Relaxed structures: Fm-3m GeTe(100) on F-43m BP(110)

5 cells of GeTe(100) on 6 of BP(110), with [031] along [001]; the film is strained by +2.2% and −3.7% in the plane and +0.2% along its normal. The learned potential PET-MAD placed the film on the substrate, for up to three pairs of terminations. DFT then relaxed up to 6 Å on each side of the interface, with the rest of the substrate held and the rest of the film rigid, and the same atoms of each slab alone.

The interface (84 B, 40 Ge, 84 P and 40 Te atoms), relaxed in r2SCAN+rVV10:
248
Lattice="0 9.0539 0 -9.6031 0 0 0 0 60.48" pbc="T T F"
P -6.402 1.087 7.833
P -3.201 1.087 7.833
P 0.001 1.087 7.833
P -6.402 5.614 7.833
P -3.201 5.614 7.833
P 0.001 5.614 7.833
B -8.002 2.029 8.304
B -4.801 2.029 8.304
B -1.599 2.029 8.304
B -8.002 6.556 8.304
B -4.801 6.556 8.304
B -1.599 6.556 8.304
B -6.402 0.004 9.551
B -3.201 0.004 9.551
B 0 0.004 9.551
P -8.002 3.427 9.574
P -4.801 3.427 9.574
P -1.6 3.427 9.574
B -6.402 4.531 9.551
B -3.201 4.531 9.551
B 0 4.531 9.551
P -8.002 7.954 9.574
P -4.801 7.954 9.574
P -1.6 7.954 9.574
P -6.401 1.128 11.172
P -3.2 1.128 11.172
P 0.001 1.128 11.172
B -8.002 2.262 11.185
B -4.801 2.262 11.185
B -1.599 2.262 11.185
P -6.401 5.655 11.172
P -3.2 5.655 11.172
P 0.001 5.655 11.172
B -8.002 6.789 11.185
B -4.801 6.789 11.185
B -1.599 6.789 11.185
B -6.402 0 12.778
B -3.201 0 12.778
B 0 0 12.778
P -8.003 3.395 12.778
P -4.802 3.395 12.778
P -1.601 3.395 12.778
B -6.402 4.527 12.778
B -3.201 4.527 12.778
B 0 4.527 12.778
P -8.003 7.922 12.778
P -4.802 7.922 12.778
P -1.601 7.922 12.778
P -6.402 1.132 14.379
P -3.201 1.132 14.379
P 0 1.132 14.379
B -8.003 2.264 14.379
B -4.802 2.264 14.379
B -1.601 2.264 14.379
P -6.402 5.659 14.379
P -3.201 5.659 14.379
P 0 5.659 14.379
B -8.003 6.79 14.379
B -4.802 6.79 14.379
B -1.601 6.79 14.379
B -6.402 0 15.979
B -3.201 0 15.979
B 0 0 15.979
P -8.003 3.395 15.979
P -4.802 3.395 15.979
P -1.601 3.395 15.979
B -6.402 4.527 15.979
B -3.201 4.527 15.979
B 0 4.527 15.979
P -8.003 7.922 15.979
P -4.802 7.922 15.979
P -1.601 7.922 15.979
P -6.402 1.132 17.579
P -3.201 1.132 17.579
P 0 1.132 17.579
B -8.003 2.264 17.579
B -4.802 2.264 17.579
B -1.601 2.264 17.579
P -6.402 5.659 17.579
P -3.201 5.659 17.579
P 0 5.659 17.579
B -8.003 6.79 17.579
B -4.802 6.79 17.579
B -1.601 6.79 17.579
B -6.402 0 19.18
B -3.201 0 19.18
B 0 0 19.18
P -8.003 3.395 19.18
P -4.802 3.395 19.18
P -1.601 3.395 19.18
B -6.402 4.527 19.18
B -3.201 4.527 19.18
B 0 4.527 19.18
P -8.003 7.922 19.18
P -4.802 7.922 19.18
P -1.601 7.922 19.18
P -6.402 1.132 20.781
P -3.201 1.132 20.781
P 0 1.132 20.781
B -8.003 2.264 20.781
B -4.802 2.264 20.781
B -1.601 2.264 20.781
P -6.402 5.659 20.781
P -3.201 5.659 20.781
P 0 5.659 20.781
B -8.003 6.79 20.781
B -4.802 6.79 20.781
B -1.601 6.79 20.781
B -6.402 0 22.381
B -3.201 0 22.381
B 0 0 22.381
P -8.003 3.395 22.381
P -4.802 3.395 22.381
P -1.601 3.395 22.381
B -6.402 4.527 22.381
B -3.201 4.527 22.381
B 0 4.527 22.381
P -8.003 7.922 22.381
P -4.802 7.922 22.381
P -1.601 7.922 22.381
P -6.406 1.138 23.974
P -3.201 1.136 23.99
P -0.005 1.13 24.006
B -8.011 2.26 23.996
B -4.805 2.262 23.978
B -1.595 2.26 23.997
P -6.412 5.657 23.979
P -3.196 5.655 23.963
P -0.003 5.654 23.995
B -8.011 6.797 23.976
B -4.803 6.79 23.972
B -1.602 6.799 23.99
B -3.195 4.494 25.523
B -6.409 0.021 25.571
B -3.211 0.03 25.614
B -0.011 0.02 25.64
P -8.014 3.37 25.626
P -4.806 3.387 25.577
P -1.592 3.369 25.621
B -6.409 4.503 25.568
B -0.004 4.514 25.611
P -8.016 7.946 25.561
P -4.809 7.946 25.553
P -1.608 7.946 25.597
P -3.213 5.632 27.061
P -6.413 5.673 27.119
B -7.998 6.792 27.106
B -4.791 6.764 27.082
P -6.365 1.133 27.195
P -3.232 1.189 27.242
B -4.83 2.342 27.229
P -0.007 5.675 27.196
B -1.624 6.78 27.162
B -8.008 2.213 27.284
B -1.611 2.262 27.296
P -0.021 1.074 27.351
B -6.45 4.624 28.746
B -3.272 4.606 28.669
P -4.712 7.819 28.702
P -7.92 7.859 28.716
B -6.325 8.962 28.706
P -8.027 3.502 28.782
B -0.066 4.553 28.821
P -1.675 7.847 28.81
B -3.205 9.029 28.753
P -4.879 3.465 28.899
P -1.694 3.489 28.862
B -9.569 8.888 28.989
Ge -3.262 6.222 29.987
Ge -7.148 6.19 30.204
Ge -5.986 0.939 30.463
Te -0.003 5.592 30.877
Te -3.4 0.682 30.972
Ge -9.526 0.383 31.119
Te -7.841 2.615 31.198
Ge -1.775 2.878 31.266
Te -3.83 4.684 32.026
Te -6.983 8.072 32.09
Te -4.959 2.091 34.756
Te -1.061 3.907 34.84
Te -3.004 7.549 34.803
Te -8.821 0.301 34.923
Ge -3.669 4.847 34.87
Te -6.86 5.691 34.88
Ge -1.822 1.209 34.984
Ge -7.572 2.995 34.974
Ge -9.489 6.605 34.988
Ge -5.617 8.417 34.96
Ge -8.754 0.275 37.792
Te -2.032 1.181 37.792
Ge -4.913 2.086 37.792
Te -7.793 2.992 37.792
Ge -1.071 3.897 37.792
Te -3.952 4.802 37.792
Ge -6.833 5.708 37.792
Te -0.111 6.613 37.792
Ge -2.992 7.519 37.792
Te -5.873 8.424 37.792
Te -8.754 0.275 40.77
Ge -2.032 1.181 40.77
Te -4.913 2.086 40.77
Ge -7.793 2.992 40.77
Te -1.071 3.897 40.77
Ge -3.952 4.802 40.77
Te -6.833 5.708 40.77
Ge -0.111 6.613 40.77
Te -2.992 7.519 40.77
Ge -5.873 8.424 40.77
Ge -8.754 0.275 43.747
Te -2.032 1.181 43.747
Ge -4.913 2.086 43.747
Te -7.793 2.992 43.747
Ge -1.071 3.897 43.747
Te -3.952 4.802 43.747
Ge -6.833 5.708 43.747
Te -0.111 6.613 43.747
Ge -2.992 7.519 43.747
Te -5.873 8.424 43.747
Te -8.754 0.275 46.724
Ge -2.032 1.181 46.724
Te -4.913 2.086 46.724
Ge -7.793 2.992 46.724
Te -1.071 3.897 46.724
Ge -3.952 4.802 46.724
Te -6.833 5.708 46.724
Ge -0.111 6.613 46.724
Te -2.992 7.519 46.724
Ge -5.873 8.424 46.724
Te -2.14 1.175 49.734
Te -7.902 2.986 49.734
Te -4.061 4.797 49.734
Te -0.219 6.608 49.734
Te -5.981 8.418 49.734
Ge -8.659 0.275 49.844
Ge -4.818 2.086 49.844
Ge -0.977 3.897 49.844
Ge -6.738 5.707 49.844
Ge -2.897 7.518 49.844
Ge -1.868 1.197 52.512
Ge -7.629 3.008 52.512
Ge -3.788 4.819 52.512
Ge -9.55 6.63 52.512
Ge -5.709 8.441 52.512
Te -8.894 0.263 52.707
Te -5.053 2.074 52.707
Te -1.212 3.885 52.707
Te -6.974 5.696 52.707
Te -3.132 7.506 52.707

The strained slab of Fm-3m GeTe(100) alone (40 Ge and 40 Te atoms), relaxed in r2SCAN+rVV10:
80
Lattice="0 9.0539 0 -9.6031 0 0 0 0 34.56" pbc="T T F"
Te -2.122 1.156 6.804
Te -7.884 2.966 6.804
Te -4.042 4.777 6.804
Te -0.201 6.588 6.804
Te -5.963 8.399 6.804
Ge -9.109 0.268 7.025
Ge -5.268 2.079 7.025
Ge -1.427 3.889 7.025
Ge -7.189 5.7 7.025
Ge -3.347 7.511 7.025
Ge -2.329 1.172 9.66
Ge -8.091 2.983 9.66
Ge -4.249 4.794 9.66
Ge -0.408 6.605 9.66
Ge -6.17 8.415 9.66
Te -8.862 0.269 9.793
Te -5.021 2.08 9.793
Te -1.18 3.891 9.793
Te -6.942 5.702 9.793
Te -3.101 7.513 9.793
Ge -8.932 0.272 12.813
Te -2.21 1.177 12.813
Ge -5.091 2.082 12.813
Te -7.971 2.988 12.813
Ge -1.249 3.893 12.813
Te -4.13 4.799 12.813
Ge -7.011 5.704 12.813
Te -0.289 6.609 12.813
Ge -3.17 7.515 12.813
Te -6.051 8.42 12.813
Te -8.932 0.272 15.791
Ge -2.21 1.177 15.791
Te -5.091 2.082 15.791
Ge -7.971 2.988 15.791
Te -1.249 3.893 15.791
Ge -4.13 4.799 15.791
Te -7.011 5.704 15.791
Ge -0.289 6.609 15.791
Te -3.17 7.515 15.791
Ge -6.051 8.42 15.791
Ge -8.932 0.272 18.768
Te -2.21 1.177 18.768
Ge -5.091 2.082 18.768
Te -7.971 2.988 18.768
Ge -1.249 3.893 18.768
Te -4.13 4.799 18.768
Ge -7.011 5.704 18.768
Te -0.289 6.609 18.768
Ge -3.17 7.515 18.768
Te -6.051 8.42 18.768
Te -8.932 0.272 21.745
Ge -2.21 1.177 21.745
Te -5.091 2.082 21.745
Ge -7.971 2.988 21.745
Te -1.249 3.893 21.745
Ge -4.13 4.799 21.745
Te -7.011 5.704 21.745
Ge -0.289 6.609 21.745
Te -3.17 7.515 21.745
Ge -6.051 8.42 21.745
Te -2.318 1.171 24.756
Te -8.08 2.982 24.756
Te -4.239 4.793 24.756
Te -0.397 6.604 24.756
Te -6.159 8.415 24.756
Ge -8.837 0.271 24.865
Ge -4.996 2.082 24.865
Ge -1.155 3.893 24.865
Ge -6.916 5.704 24.865
Ge -3.075 7.514 24.865
Ge -2.046 1.194 27.534
Ge -7.807 3.004 27.534
Ge -3.966 4.815 27.534
Ge -0.125 6.626 27.534
Ge -5.887 8.437 27.534
Te -9.072 0.26 27.728
Te -5.231 2.07 27.728
Te -1.39 3.881 27.728
Te -7.152 5.692 27.728
Te -3.31 7.503 27.728
